Relaxed structures from a DFT study of these cases:
- a 2-atom Au cluster on Ru(0001)
- a single Au adatom on Ru(0001)
- a 3-atom Au cluster on Ru(0001)
- a 4-atom Au cluster on Ru(0001)
- a 5-atom Au cluster on Ru(0001)
- a 6-atom Au cluster on Ru(0001)

They can include metastable forms and reference structures, such as a clean host or a free molecule. Learned potentials proposed many of the starting structures, and made any amorphous part.

A slab (AuRu64), relaxed in r2SCAN+rVV10 with the first 32 atoms held:
65
Lattice="10.7864 0 0 5.3932 9.3413 0 0 0 24.9" pbc="T T F"
Ru 0 0 2
Ru 2.697 0 2
Ru 5.393 0 2
Ru 8.09 0 2
Ru 1.348 2.335 2
Ru 4.045 2.335 2
Ru 6.742 2.335 2
Ru 9.438 2.335 2
Ru 2.697 4.671 2
Ru 5.393 4.671 2
Ru 8.09 4.671 2
Ru 10.786 4.671 2
Ru 4.045 7.006 2
Ru 6.742 7.006 2
Ru 9.438 7.006 2
Ru 12.135 7.006 2
Ru 2.697 1.557 4.127
Ru 5.393 1.557 4.127
Ru 8.09 1.557 4.127
Ru 10.786 1.557 4.127
Ru 4.045 3.892 4.127
Ru 6.742 3.892 4.127
Ru 9.438 3.892 4.127
Ru 12.135 3.892 4.127
Ru 5.393 6.228 4.127
Ru 8.09 6.228 4.127
Ru 10.786 6.228 4.127
Ru 13.483 6.228 4.127
Ru 6.742 8.563 4.127
Ru 9.438 8.563 4.127
Ru 12.135 8.563 4.127
Ru 14.831 8.563 4.127
Ru 0.005 0.007 6.247
Ru 8.09 0.007 6.247
Ru 9.44 2.338 6.248
Ru 2.695 4.668 6.246
Ru 5.399 4.668 6.246
Ru 8.093 4.672 6.248
Ru 10.787 4.671 6.247
Ru 4.047 7.008 6.242
Ru 6.75 7.007 6.247
Ru 12.131 7.007 6.247
Ru 2.699 0.002 6.259
Ru 5.395 0.002 6.259
Ru 1.35 2.337 6.252
Ru 4.047 2.336 6.259
Ru 6.744 2.337 6.252
Ru 9.44 7.007 6.252
Ru 2.697 1.559 8.311
Ru 5.396 1.559 8.311
Ru 8.092 1.559 8.305
Ru 10.788 1.559 8.305
Ru 4.047 3.881 8.309
Ru 6.744 3.893 8.305
Ru 9.44 3.894 8.306
Ru 12.136 3.893 8.305
Ru 5.414 6.218 8.31
Ru 8.092 6.228 8.305
Ru 10.788 6.228 8.305
Ru 13.466 6.218 8.31
Ru 6.754 8.57 8.309
Ru 9.44 8.563 8.311
Ru 12.126 8.57 8.309
Ru 14.833 8.586 8.31
Au 4.047 7.007 10.476

A slab (AuRu64), relaxed in r2SCAN+rVV10 with the first 32 atoms held:
65
Lattice="10.7864 0 0 5.3932 9.3413 0 0 0 24.9" pbc="T T F"
Ru 0 0 2
Ru 2.697 0 2
Ru 5.393 0 2
Ru 8.09 0 2
Ru 1.348 2.335 2
Ru 4.045 2.335 2
Ru 6.742 2.335 2
Ru 9.438 2.335 2
Ru 2.697 4.671 2
Ru 5.393 4.671 2
Ru 8.09 4.671 2
Ru 10.786 4.671 2
Ru 4.045 7.006 2
Ru 6.742 7.006 2
Ru 9.438 7.006 2
Ru 12.135 7.006 2
Ru 2.697 1.557 4.127
Ru 5.393 1.557 4.127
Ru 8.09 1.557 4.127
Ru 10.786 1.557 4.127
Ru 4.045 3.892 4.127
Ru 6.742 3.892 4.127
Ru 9.438 3.892 4.127
Ru 12.135 3.892 4.127
Ru 5.393 6.228 4.127
Ru 8.09 6.228 4.127
Ru 10.786 6.228 4.127
Ru 13.483 6.228 4.127
Ru 6.742 8.563 4.127
Ru 9.438 8.563 4.127
Ru 12.135 8.563 4.127
Ru 14.831 8.563 4.127
Ru 2.698 0.001 6.243
Ru 5.397 0.001 6.243
Ru 4.047 2.338 6.243
Ru 6.753 2.342 6.248
Ru 12.127 2.342 6.248
Ru 9.44 6.997 6.248
Ru 0.003 0.001 6.25
Ru 8.092 0.001 6.251
Ru 9.44 2.335 6.257
Ru 2.7 4.672 6.25
Ru 5.395 4.672 6.25
Ru 8.09 4.673 6.257
Ru 10.791 4.673 6.256
Ru 4.047 7.008 6.25
Ru 6.743 7.008 6.251
Ru 12.137 7.008 6.251
Ru 2.684 1.566 8.31
Ru 5.41 1.567 8.311
Ru 8.094 1.56 8.307
Ru 10.786 1.559 8.306
Ru 4.047 3.898 8.309
Ru 6.746 3.895 8.307
Ru 9.44 3.894 8.311
Ru 12.134 3.895 8.306
Ru 5.394 6.23 8.307
Ru 8.091 6.226 8.307
Ru 10.788 6.226 8.307
Ru 13.486 6.23 8.307
Ru 9.44 8.548 8.31
Ru 6.739 8.562 8.309
Ru 12.141 8.562 8.309
Ru 14.834 8.562 8.307
Au 4.046 0.78 10.492

A slab (AuRu64), relaxed in RPBE with the first 32 atoms held:
65
Lattice="10.9376 0 0 5.4688 9.4723 0 0 0 25.2491" pbc="T T F"
Ru 0 0 2.028
Ru 2.735 0 2.028
Ru 5.469 0 2.028
Ru 8.203 0 2.028
Ru 1.367 2.368 2.028
Ru 4.102 2.368 2.028
Ru 6.837 2.368 2.028
Ru 9.57 2.368 2.028
Ru 2.735 4.737 2.028
Ru 5.469 4.737 2.028
Ru 8.203 4.737 2.028
Ru 10.937 4.737 2.028
Ru 4.102 7.104 2.028
Ru 6.836 7.104 2.028
Ru 9.57 7.104 2.028
Ru 12.305 7.104 2.028
Ru 2.735 1.579 4.185
Ru 5.469 1.579 4.185
Ru 8.203 1.579 4.185
Ru 10.937 1.579 4.185
Ru 4.102 3.947 4.185
Ru 6.836 3.947 4.185
Ru 9.57 3.947 4.185
Ru 12.305 3.947 4.185
Ru 5.469 6.315 4.185
Ru 8.203 6.315 4.185
Ru 10.937 6.315 4.185
Ru 13.672 6.315 4.185
Ru 6.837 8.683 4.185
Ru 9.57 8.683 4.185
Ru 12.305 8.683 4.185
Ru 15.039 8.683 4.185
Ru 2.735 0 6.346
Ru 5.468 0 6.345
Ru 8.201 0.005 6.334
Ru 10.939 0.005 6.334
Ru 1.367 2.368 6.338
Ru 4.101 2.368 6.346
Ru 6.836 2.368 6.338
Ru 9.57 2.369 6.334
Ru 5.472 4.732 6.334
Ru 8.204 4.736 6.333
Ru 10.936 4.735 6.333
Ru 13.668 4.732 6.334
Ru 4.101 7.104 6.33
Ru 6.841 7.103 6.334
Ru 9.57 7.104 6.338
Ru 12.299 7.103 6.334
Ru 2.733 1.579 8.423
Ru 5.47 1.579 8.423
Ru 8.203 1.579 8.417
Ru 10.937 1.58 8.417
Ru 4.101 3.933 8.42
Ru 6.837 3.947 8.417
Ru 9.57 3.947 8.418
Ru 12.304 3.947 8.417
Ru 5.487 6.304 8.426
Ru 8.204 6.314 8.417
Ru 10.937 6.314 8.417
Ru 13.654 6.304 8.426
Ru 6.847 8.69 8.42
Ru 9.57 8.682 8.423
Ru 12.293 8.69 8.42
Ru 15.039 8.704 8.426
Au 4.101 7.104 10.655

A slab (AuRu64), relaxed in PBEsol with the first 32 atoms held:
65
Lattice="10.7644 0 0 5.3822 9.3222 0 0 0 24.8492" pbc="T T F"
Ru 0 0 1.996
Ru 2.692 0 1.996
Ru 5.382 0 1.996
Ru 8.073 0 1.996
Ru 1.345 2.33 1.996
Ru 4.037 2.33 1.996
Ru 6.728 2.33 1.996
Ru 9.419 2.33 1.996
Ru 2.692 4.662 1.996
Ru 5.382 4.662 1.996
Ru 8.073 4.662 1.996
Ru 10.764 4.662 1.996
Ru 4.037 6.992 1.996
Ru 6.728 6.992 1.996
Ru 9.419 6.992 1.996
Ru 12.11 6.992 1.996
Ru 2.692 1.554 4.119
Ru 5.382 1.554 4.119
Ru 8.073 1.554 4.119
Ru 10.764 1.554 4.119
Ru 4.037 3.884 4.119
Ru 6.728 3.884 4.119
Ru 9.419 3.884 4.119
Ru 12.11 3.884 4.119
Ru 5.382 6.215 4.119
Ru 8.073 6.215 4.119
Ru 10.764 6.215 4.119
Ru 13.456 6.215 4.119
Ru 6.728 8.546 4.119
Ru 9.419 8.546 4.119
Ru 12.11 8.546 4.119
Ru 14.801 8.546 4.119
Ru 0.002 0.005 6.234
Ru 2.69 0 6.246
Ru 5.382 -0.001 6.246
Ru 8.07 0.005 6.234
Ru 1.345 2.33 6.238
Ru 4.036 2.331 6.246
Ru 6.727 2.33 6.239
Ru 9.418 2.332 6.234
Ru 2.688 4.656 6.234
Ru 5.385 4.656 6.234
Ru 8.074 4.66 6.234
Ru 10.762 4.66 6.234
Ru 4.036 6.991 6.231
Ru 6.733 6.991 6.234
Ru 9.418 6.991 6.239
Ru 12.104 6.991 6.234
Ru 2.689 1.554 8.295
Ru 5.382 1.554 8.295
Ru 8.073 1.555 8.29
Ru 10.764 1.555 8.29
Ru 4.036 3.872 8.295
Ru 6.728 3.883 8.29
Ru 9.418 3.884 8.291
Ru 12.108 3.883 8.29
Ru 5.404 6.202 8.297
Ru 8.074 6.214 8.29
Ru 10.762 6.214 8.29
Ru 13.432 6.202 8.297
Ru 9.418 8.544 8.295
Ru 6.737 8.551 8.295
Ru 12.099 8.551 8.295
Ru 14.8 8.571 8.297
Au 4.036 6.991 10.441

A slab (Au2Ru64), relaxed in r2SCAN+rVV10 with the first 32 atoms held:
66
Lattice="10.7864 0 0 5.3932 9.3413 0 0 0 24.9" pbc="T T F"
Ru 0 0 2
Ru 2.697 0 2
Ru 5.393 0 2
Ru 8.09 0 2
Ru 1.348 2.335 2
Ru 4.045 2.335 2
Ru 6.742 2.335 2
Ru 9.438 2.335 2
Ru 2.697 4.671 2
Ru 5.393 4.671 2
Ru 8.09 4.671 2
Ru 10.786 4.671 2
Ru 4.045 7.006 2
Ru 6.742 7.006 2
Ru 9.438 7.006 2
Ru 12.135 7.006 2
Ru 2.697 1.557 4.127
Ru 5.393 1.557 4.127
Ru 8.09 1.557 4.127
Ru 10.786 1.557 4.127
Ru 4.045 3.892 4.127
Ru 6.742 3.892 4.127
Ru 9.438 3.892 4.127
Ru 12.135 3.892 4.127
Ru 5.393 6.228 4.127
Ru 8.09 6.228 4.127
Ru 10.786 6.228 4.127
Ru 13.483 6.228 4.127
Ru 6.742 8.563 4.127
Ru 9.438 8.563 4.127
Ru 12.135 8.563 4.127
Ru 14.831 8.563 4.127
Ru 8.089 0.001 6.246
Ru 4.056 2.328 6.243
Ru 9.429 2.335 6.243
Ru 12.13 2.331 6.241
Ru 10.781 4.674 6.245
Ru 13.484 4.678 6.24
Ru 4.047 7.01 6.248
Ru 12.13 7.013 6.243
Ru 5.391 9.337 6.248
Ru 5.395 -0.001 6.251
Ru 6.743 2.334 6.251
Ru 5.4 4.671 6.255
Ru 8.091 4.671 6.26
Ru 6.742 7.005 6.266
Ru 9.438 7.004 6.26
Ru 8.093 9.335 6.255
Ru 2.717 1.531 8.304
Ru 10.765 1.538 8.307
Ru 5.394 1.557 8.304
Ru 8.093 1.556 8.305
Ru 4.077 3.887 8.304
Ru 6.746 3.889 8.308
Ru 9.43 3.897 8.306
Ru 12.126 3.898 8.303
Ru 5.4 6.23 8.314
Ru 8.092 6.226 8.312
Ru 10.778 6.232 8.306
Ru 13.488 6.256 8.308
Ru 6.743 8.555 8.314
Ru 9.443 8.561 8.308
Ru 12.138 8.561 8.305
Ru 14.83 8.564 8.302
Au 1.365 2.263 10.5
Au 2.77 4.693 10.5

A slab (Au2Ru64), relaxed in r2SCAN+rVV10 with the first 32 atoms held:
66
Lattice="10.7864 0 0 5.3932 9.3413 0 0 0 24.9" pbc="T T F"
Ru 0 0 2
Ru 2.697 0 2
Ru 5.393 0 2
Ru 8.09 0 2
Ru 1.348 2.335 2
Ru 4.045 2.335 2
Ru 6.742 2.335 2
Ru 9.438 2.335 2
Ru 2.697 4.671 2
Ru 5.393 4.671 2
Ru 8.09 4.671 2
Ru 10.786 4.671 2
Ru 4.045 7.006 2
Ru 6.742 7.006 2
Ru 9.438 7.006 2
Ru 12.135 7.006 2
Ru 2.697 1.557 4.127
Ru 5.393 1.557 4.127
Ru 8.09 1.557 4.127
Ru 10.786 1.557 4.127
Ru 4.045 3.892 4.127
Ru 6.742 3.892 4.127
Ru 9.438 3.892 4.127
Ru 12.135 3.892 4.127
Ru 5.393 6.228 4.127
Ru 8.09 6.228 4.127
Ru 10.786 6.228 4.127
Ru 13.483 6.228 4.127
Ru 6.742 8.563 4.127
Ru 9.438 8.563 4.127
Ru 12.135 8.563 4.127
Ru 14.831 8.563 4.127
Ru 2.689 0.006 6.246
Ru 5.391 0.004 6.236
Ru 8.101 0.006 6.249
Ru 4.038 2.342 6.246
Ru 6.744 2.337 6.243
Ru 10.788 4.664 6.25
Ru 9.439 7.007 6.243
Ru 12.138 6.998 6.249
Ru 0.003 -0.001 6.256
Ru 1.353 2.336 6.26
Ru 9.448 2.341 6.25
Ru 2.701 4.673 6.256
Ru 5.396 4.673 6.252
Ru 8.091 4.673 6.253
Ru 4.05 7.006 6.253
Ru 6.743 7.006 6.252
Ru 2.698 1.558 8.302
Ru 5.389 1.578 8.305
Ru 8.108 1.57 8.312
Ru 10.791 1.558 8.307
Ru 4.046 3.894 8.307
Ru 6.743 3.891 8.312
Ru 9.445 3.891 8.303
Ru 12.138 3.891 8.307
Ru 5.399 6.227 8.309
Ru 8.092 6.23 8.312
Ru 10.786 6.208 8.311
Ru 13.493 6.222 8.309
Ru 6.742 8.564 8.307
Ru 9.419 8.559 8.305
Ru 12.158 8.552 8.307
Ru 14.843 8.56 8.309
Au 6.735 0.849 10.518
Au 10.726 7.758 10.518

A slab (Au2Ru64), relaxed in r2SCAN+rVV10 with the first 32 atoms held:
66
Lattice="10.7864 0 0 5.3932 9.3413 0 0 0 24.9" pbc="T T F"
Ru 0 0 2
Ru 2.697 0 2
Ru 5.393 0 2
Ru 8.09 0 2
Ru 1.348 2.335 2
Ru 4.045 2.335 2
Ru 6.742 2.335 2
Ru 9.438 2.335 2
Ru 2.697 4.671 2
Ru 5.393 4.671 2
Ru 8.09 4.671 2
Ru 10.786 4.671 2
Ru 4.045 7.006 2
Ru 6.742 7.006 2
Ru 9.438 7.006 2
Ru 12.135 7.006 2
Ru 2.697 1.557 4.127
Ru 5.393 1.557 4.127
Ru 8.09 1.557 4.127
Ru 10.786 1.557 4.127
Ru 4.045 3.892 4.127
Ru 6.742 3.892 4.127
Ru 9.438 3.892 4.127
Ru 12.135 3.892 4.127
Ru 5.393 6.228 4.127
Ru 8.09 6.228 4.127
Ru 10.786 6.228 4.127
Ru 13.483 6.228 4.127
Ru 6.742 8.563 4.127
Ru 9.438 8.563 4.127
Ru 12.135 8.563 4.127
Ru 14.831 8.563 4.127
Ru 5.393 0.014 6.244
Ru 2.701 4.663 6.242
Ru 5.393 4.67 6.244
Ru 8.086 4.665 6.243
Ru 10.787 4.665 6.244
Ru 4.049 7.007 6.248
Ru 6.738 7.006 6.247
Ru 9.431 7.003 6.242
Ru 12.142 7.003 6.24
Ru 2.694 0.006 6.254
Ru 8.094 0.006 6.255
Ru 10.785 0.001 6.265
Ru 4.046 2.337 6.251
Ru 6.741 2.336 6.251
Ru 9.439 2.336 6.26
Ru 12.133 2.337 6.26
Ru 2.698 1.562 8.308
Ru 5.391 1.559 8.305
Ru 8.09 1.564 8.308
Ru 10.787 1.56 8.312
Ru 4.046 3.893 8.305
Ru 6.742 3.897 8.306
Ru 9.439 3.881 8.306
Ru 12.133 3.883 8.306
Ru 5.397 6.226 8.301
Ru 8.057 6.216 8.31
Ru 10.79 6.219 8.303
Ru 13.509 6.219 8.306
Ru 6.735 8.569 8.313
Ru 9.426 8.595 8.304
Ru 12.148 8.592 8.304
Ru 14.838 8.567 8.314
Au 9.396 7.052 10.496
Au 12.201 7.056 10.502

A slab (Au2Ru64), relaxed in r2SCAN+rVV10 with the first 32 atoms held:
66
Lattice="10.7864 0 0 5.3932 9.3413 0 0 0 24.9" pbc="T T F"
Ru 0 0 2
Ru 2.697 0 2
Ru 5.393 0 2
Ru 8.09 0 2
Ru 1.348 2.335 2
Ru 4.045 2.335 2
Ru 6.742 2.335 2
Ru 9.438 2.335 2
Ru 2.697 4.671 2
Ru 5.393 4.671 2
Ru 8.09 4.671 2
Ru 10.786 4.671 2
Ru 4.045 7.006 2
Ru 6.742 7.006 2
Ru 9.438 7.006 2
Ru 12.135 7.006 2
Ru 2.697 1.557 4.127
Ru 5.393 1.557 4.127
Ru 8.09 1.557 4.127
Ru 10.786 1.557 4.127
Ru 4.045 3.892 4.127
Ru 6.742 3.892 4.127
Ru 9.438 3.892 4.127
Ru 12.135 3.892 4.127
Ru 5.393 6.228 4.127
Ru 8.09 6.228 4.127
Ru 10.786 6.228 4.127
Ru 13.483 6.228 4.127
Ru 6.742 8.563 4.127
Ru 9.438 8.563 4.127
Ru 12.135 8.563 4.127
Ru 14.831 8.563 4.127
Ru 5.393 0 6.247
Ru 1.35 2.332 6.249
Ru 4.045 2.335 6.247
Ru 6.741 2.335 6.248
Ru 9.436 2.333 6.246
Ru 2.7 4.67 6.247
Ru 8.087 4.67 6.247
Ru 10.785 4.67 6.244
Ru 9.437 7.009 6.249
Ru 12.136 7.009 6.246
Ru 0 -0.001 6.257
Ru 2.696 0 6.251
Ru 8.089 0 6.251
Ru 5.392 4.67 6.25
Ru 4.044 7.006 6.258
Ru 6.74 7.006 6.256
Ru 10.786 1.546 8.31
Ru 2.695 1.563 8.305
Ru 5.394 1.557 8.304
Ru 8.094 1.564 8.305
Ru 4.039 3.891 8.304
Ru 6.75 3.892 8.304
Ru 9.406 3.875 8.319
Ru 12.165 3.873 8.316
Ru 5.393 6.223 8.309
Ru 8.081 6.233 8.31
Ru 13.493 6.234 8.309
Ru 10.784 6.263 8.317
Ru 6.745 8.565 8.309
Ru 9.443 8.558 8.304
Ru 12.131 8.557 8.304
Ru 14.828 8.565 8.309
Au 10.801 4.674 10.463
Au 11.086 4.722 12.95

A slab (Au2Ru64), relaxed in r2SCAN+rVV10 with the first 32 atoms held:
66
Lattice="10.7864 0 0 5.3932 9.3413 0 0 0 24.9" pbc="T T F"
Ru 0 0 2
Ru 2.697 0 2
Ru 5.393 0 2
Ru 8.09 0 2
Ru 1.348 2.335 2
Ru 4.045 2.335 2
Ru 6.742 2.335 2
Ru 9.438 2.335 2
Ru 2.697 4.671 2
Ru 5.393 4.671 2
Ru 8.09 4.671 2
Ru 10.786 4.671 2
Ru 4.045 7.006 2
Ru 6.742 7.006 2
Ru 9.438 7.006 2
Ru 12.135 7.006 2
Ru 2.697 1.557 4.127
Ru 5.393 1.557 4.127
Ru 8.09 1.557 4.127
Ru 10.786 1.557 4.127
Ru 4.045 3.892 4.127
Ru 6.742 3.892 4.127
Ru 9.438 3.892 4.127
Ru 12.135 3.892 4.127
Ru 5.393 6.228 4.127
Ru 8.09 6.228 4.127
Ru 10.786 6.228 4.127
Ru 13.483 6.228 4.127
Ru 6.742 8.563 4.127
Ru 9.438 8.563 4.127
Ru 12.135 8.563 4.127
Ru 14.831 8.563 4.127
Ru 2.688 0.004 6.237
Ru 5.391 0 6.249
Ru 8.099 0.006 6.241
Ru 5.393 4.67 6.249
Ru 10.786 4.661 6.238
Ru 9.44 7.008 6.249
Ru 12.134 7.004 6.248
Ru 1.35 2.337 6.255
Ru 4.045 2.333 6.253
Ru 6.741 2.334 6.252
Ru 9.435 2.336 6.256
Ru 8.091 4.671 6.252
Ru 13.481 4.672 6.253
Ru 6.742 7.007 6.252
Ru 14.83 7.006 6.253
Ru 5.392 9.338 6.256
Ru 2.696 1.554 8.305
Ru 5.392 1.565 8.309
Ru 8.093 1.557 8.306
Ru 10.787 1.557 8.308
Ru 4.047 3.893 8.307
Ru 6.739 3.894 8.307
Ru 9.441 3.893 8.306
Ru 12.132 3.892 8.305
Ru 5.394 6.225 8.307
Ru 8.086 6.226 8.31
Ru 10.781 6.236 8.319
Ru 13.49 6.223 8.31
Ru 6.744 8.565 8.306
Ru 9.444 8.554 8.321
Ru 12.133 8.563 8.314
Ru 14.834 8.566 8.307
Au 10.825 7.798 10.517
Au 11.385 7.976 12.954

A slab (Au2Ru64), relaxed in RPBE with the first 32 atoms held:
66
Lattice="10.9376 0 0 5.4688 9.4723 0 0 0 25.2491" pbc="T T F"
Ru 0 0 2.028
Ru 2.735 0 2.028
Ru 5.469 0 2.028
Ru 8.203 0 2.028
Ru 1.367 2.368 2.028
Ru 4.102 2.368 2.028
Ru 6.837 2.368 2.028
Ru 9.57 2.368 2.028
Ru 2.735 4.737 2.028
Ru 5.469 4.737 2.028
Ru 8.203 4.737 2.028
Ru 10.937 4.737 2.028
Ru 4.102 7.104 2.028
Ru 6.836 7.104 2.028
Ru 9.57 7.104 2.028
Ru 12.305 7.104 2.028
Ru 2.735 1.579 4.185
Ru 5.469 1.579 4.185
Ru 8.203 1.579 4.185
Ru 10.937 1.579 4.185
Ru 4.102 3.947 4.185
Ru 6.836 3.947 4.185
Ru 9.57 3.947 4.185
Ru 12.305 3.947 4.185
Ru 5.469 6.315 4.185
Ru 8.203 6.315 4.185
Ru 10.937 6.315 4.185
Ru 13.672 6.315 4.185
Ru 6.837 8.683 4.185
Ru 9.57 8.683 4.185
Ru 12.305 8.683 4.185
Ru 15.039 8.683 4.185
Ru 5.471 0 6.337
Ru 8.202 0.001 6.331
Ru 4.113 2.362 6.331
Ru 6.837 2.366 6.337
Ru 9.562 2.368 6.33
Ru 12.3 2.365 6.329
Ru 5.475 4.736 6.341
Ru 8.205 4.737 6.346
Ru 10.934 4.739 6.333
Ru 13.673 4.743 6.329
Ru 4.104 7.108 6.335
Ru 9.571 7.103 6.346
Ru 12.301 7.112 6.329
Ru 5.467 9.469 6.334
Ru 8.206 9.467 6.342
Ru 6.837 7.104 6.351
Ru 2.753 1.553 8.42
Ru 5.47 1.579 8.415
Ru 8.206 1.578 8.416
Ru 10.916 1.56 8.422
Ru 4.133 3.944 8.419
Ru 6.841 3.944 8.419
Ru 9.561 3.952 8.417
Ru 12.3 3.95 8.426
Ru 5.477 6.318 8.424
Ru 8.206 6.314 8.423
Ru 10.928 6.32 8.417
Ru 13.677 6.343 8.422
Ru 6.838 8.674 8.424
Ru 9.576 8.681 8.419
Ru 12.307 8.682 8.416
Ru 15.038 8.684 8.412
Au 1.374 2.277 10.68
Au 2.818 4.777 10.68

A slab (Au2Ru64), relaxed in PBEsol with the first 32 atoms held:
66
Lattice="10.7644 0 0 5.3822 9.3222 0 0 0 24.8492" pbc="T T F"
Ru 0 0 1.996
Ru 2.692 0 1.996
Ru 5.382 0 1.996
Ru 8.073 0 1.996
Ru 1.345 2.33 1.996
Ru 4.037 2.33 1.996
Ru 6.728 2.33 1.996
Ru 9.419 2.33 1.996
Ru 2.692 4.662 1.996
Ru 5.382 4.662 1.996
Ru 8.073 4.662 1.996
Ru 10.764 4.662 1.996
Ru 4.037 6.992 1.996
Ru 6.728 6.992 1.996
Ru 9.419 6.992 1.996
Ru 12.11 6.992 1.996
Ru 2.692 1.554 4.119
Ru 5.382 1.554 4.119
Ru 8.073 1.554 4.119
Ru 10.764 1.554 4.119
Ru 4.037 3.884 4.119
Ru 6.728 3.884 4.119
Ru 9.419 3.884 4.119
Ru 12.11 3.884 4.119
Ru 5.382 6.215 4.119
Ru 8.073 6.215 4.119
Ru 10.764 6.215 4.119
Ru 13.456 6.215 4.119
Ru 6.728 8.546 4.119
Ru 9.419 8.546 4.119
Ru 12.11 8.546 4.119
Ru 14.801 8.546 4.119
Ru 5.385 0 6.237
Ru 8.072 0.001 6.232
Ru 4.048 2.324 6.231
Ru 6.729 2.329 6.237
Ru 9.411 2.331 6.23
Ru 12.105 2.327 6.229
Ru 5.388 4.662 6.242
Ru 8.075 4.662 6.246
Ru 10.759 4.664 6.232
Ru 13.457 4.667 6.229
Ru 4.04 6.995 6.236
Ru 9.419 6.99 6.246
Ru 12.106 6.999 6.23
Ru 5.381 9.318 6.236
Ru 8.076 9.317 6.242
Ru 6.728 6.992 6.252
Ru 2.713 1.527 8.291
Ru 10.741 1.534 8.294
Ru 5.384 1.553 8.289
Ru 8.076 1.553 8.29
Ru 4.071 3.879 8.291
Ru 6.733 3.881 8.292
Ru 9.41 3.889 8.292
Ru 12.099 3.891 8.29
Ru 5.389 6.218 8.299
Ru 8.076 6.214 8.296
Ru 10.756 6.22 8.292
Ru 13.461 6.245 8.294
Ru 6.729 8.538 8.299
Ru 9.424 8.543 8.292
Ru 12.113 8.544 8.29
Ru 14.8 8.546 8.287
Au 1.366 2.268 10.468
Au 2.757 4.676 10.468

A slab (Au2Ru64), relaxed in RPBE with the first 32 atoms held:
66
Lattice="10.9376 0 0 5.4688 9.4723 0 0 0 25.2491" pbc="T T F"
Ru 0 0 2.028
Ru 2.735 0 2.028
Ru 5.469 0 2.028
Ru 8.203 0 2.028
Ru 1.367 2.368 2.028
Ru 4.102 2.368 2.028
Ru 6.837 2.368 2.028
Ru 9.57 2.368 2.028
Ru 2.735 4.737 2.028
Ru 5.469 4.737 2.028
Ru 8.203 4.737 2.028
Ru 10.937 4.737 2.028
Ru 4.102 7.104 2.028
Ru 6.836 7.104 2.028
Ru 9.57 7.104 2.028
Ru 12.305 7.104 2.028
Ru 2.735 1.579 4.185
Ru 5.469 1.579 4.185
Ru 8.203 1.579 4.185
Ru 10.937 1.579 4.185
Ru 4.102 3.947 4.185
Ru 6.836 3.947 4.185
Ru 9.57 3.947 4.185
Ru 12.305 3.947 4.185
Ru 5.469 6.315 4.185
Ru 8.203 6.315 4.185
Ru 10.937 6.315 4.185
Ru 13.672 6.315 4.185
Ru 6.837 8.683 4.185
Ru 9.57 8.683 4.185
Ru 12.305 8.683 4.185
Ru 15.039 8.683 4.185
Ru 0 -0.001 6.343
Ru 2.735 0 6.338
Ru 5.469 0.001 6.334
Ru 8.203 0 6.338
Ru 1.37 2.366 6.335
Ru 4.102 2.368 6.334
Ru 6.836 2.368 6.335
Ru 9.568 2.367 6.335
Ru 2.738 4.735 6.335
Ru 5.469 4.736 6.338
Ru 8.201 4.735 6.336
Ru 10.937 4.737 6.332
Ru 4.102 7.105 6.344
Ru 6.835 7.105 6.343
Ru 9.57 7.107 6.336
Ru 12.306 7.107 6.334
Ru 2.733 1.585 8.417
Ru 5.469 1.579 8.417
Ru 8.206 1.586 8.417
Ru 10.938 1.567 8.421
Ru 4.096 3.946 8.417
Ru 6.843 3.946 8.416
Ru 9.55 3.937 8.434
Ru 12.326 3.935 8.432
Ru 5.469 6.312 8.421
Ru 8.194 6.321 8.422
Ru 10.937 6.339 8.433
Ru 13.683 6.322 8.422
Ru 6.839 8.685 8.421
Ru 9.575 8.678 8.417
Ru 12.301 8.677 8.417
Ru 15.036 8.685 8.421
Au 10.95 4.724 10.66
Au 11.078 4.566 13.223

A slab (Au2Ru64), relaxed in PBEsol with the first 32 atoms held:
66
Lattice="10.7644 0 0 5.3822 9.3222 0 0 0 24.8492" pbc="T T F"
Ru 0 0 1.996
Ru 2.692 0 1.996
Ru 5.382 0 1.996
Ru 8.073 0 1.996
Ru 1.345 2.33 1.996
Ru 4.037 2.33 1.996
Ru 6.728 2.33 1.996
Ru 9.419 2.33 1.996
Ru 2.692 4.662 1.996
Ru 5.382 4.662 1.996
Ru 8.073 4.662 1.996
Ru 10.764 4.662 1.996
Ru 4.037 6.992 1.996
Ru 6.728 6.992 1.996
Ru 9.419 6.992 1.996
Ru 12.11 6.992 1.996
Ru 2.692 1.554 4.119
Ru 5.382 1.554 4.119
Ru 8.073 1.554 4.119
Ru 10.764 1.554 4.119
Ru 4.037 3.884 4.119
Ru 6.728 3.884 4.119
Ru 9.419 3.884 4.119
Ru 12.11 3.884 4.119
Ru 5.382 6.215 4.119
Ru 8.073 6.215 4.119
Ru 10.764 6.215 4.119
Ru 13.456 6.215 4.119
Ru 6.728 8.546 4.119
Ru 9.419 8.546 4.119
Ru 12.11 8.546 4.119
Ru 14.801 8.546 4.119
Ru 0 -0.001 6.244
Ru 2.691 0 6.239
Ru 5.382 0 6.235
Ru 8.073 0 6.238
Ru 1.347 2.327 6.236
Ru 4.037 2.33 6.235
Ru 6.727 2.33 6.235
Ru 9.416 2.328 6.234
Ru 2.695 4.661 6.235
Ru 5.381 4.661 6.238
Ru 8.07 4.66 6.235
Ru 10.763 4.661 6.232
Ru 4.036 6.991 6.245
Ru 6.726 6.992 6.244
Ru 9.417 6.995 6.237
Ru 12.111 6.995 6.234
Ru 10.764 1.542 8.295
Ru 2.689 1.56 8.29
Ru 5.383 1.554 8.289
Ru 8.077 1.561 8.29
Ru 4.03 3.884 8.289
Ru 6.736 3.884 8.289
Ru 9.387 3.868 8.304
Ru 12.14 3.866 8.301
Ru 5.382 6.211 8.294
Ru 8.064 6.22 8.295
Ru 13.466 6.221 8.294
Ru 10.762 6.25 8.302
Ru 6.731 8.548 8.294
Ru 9.423 8.54 8.289
Ru 12.106 8.54 8.289
Ru 14.797 8.548 8.294
Au 10.779 4.665 10.443
Au 11.063 4.712 12.926
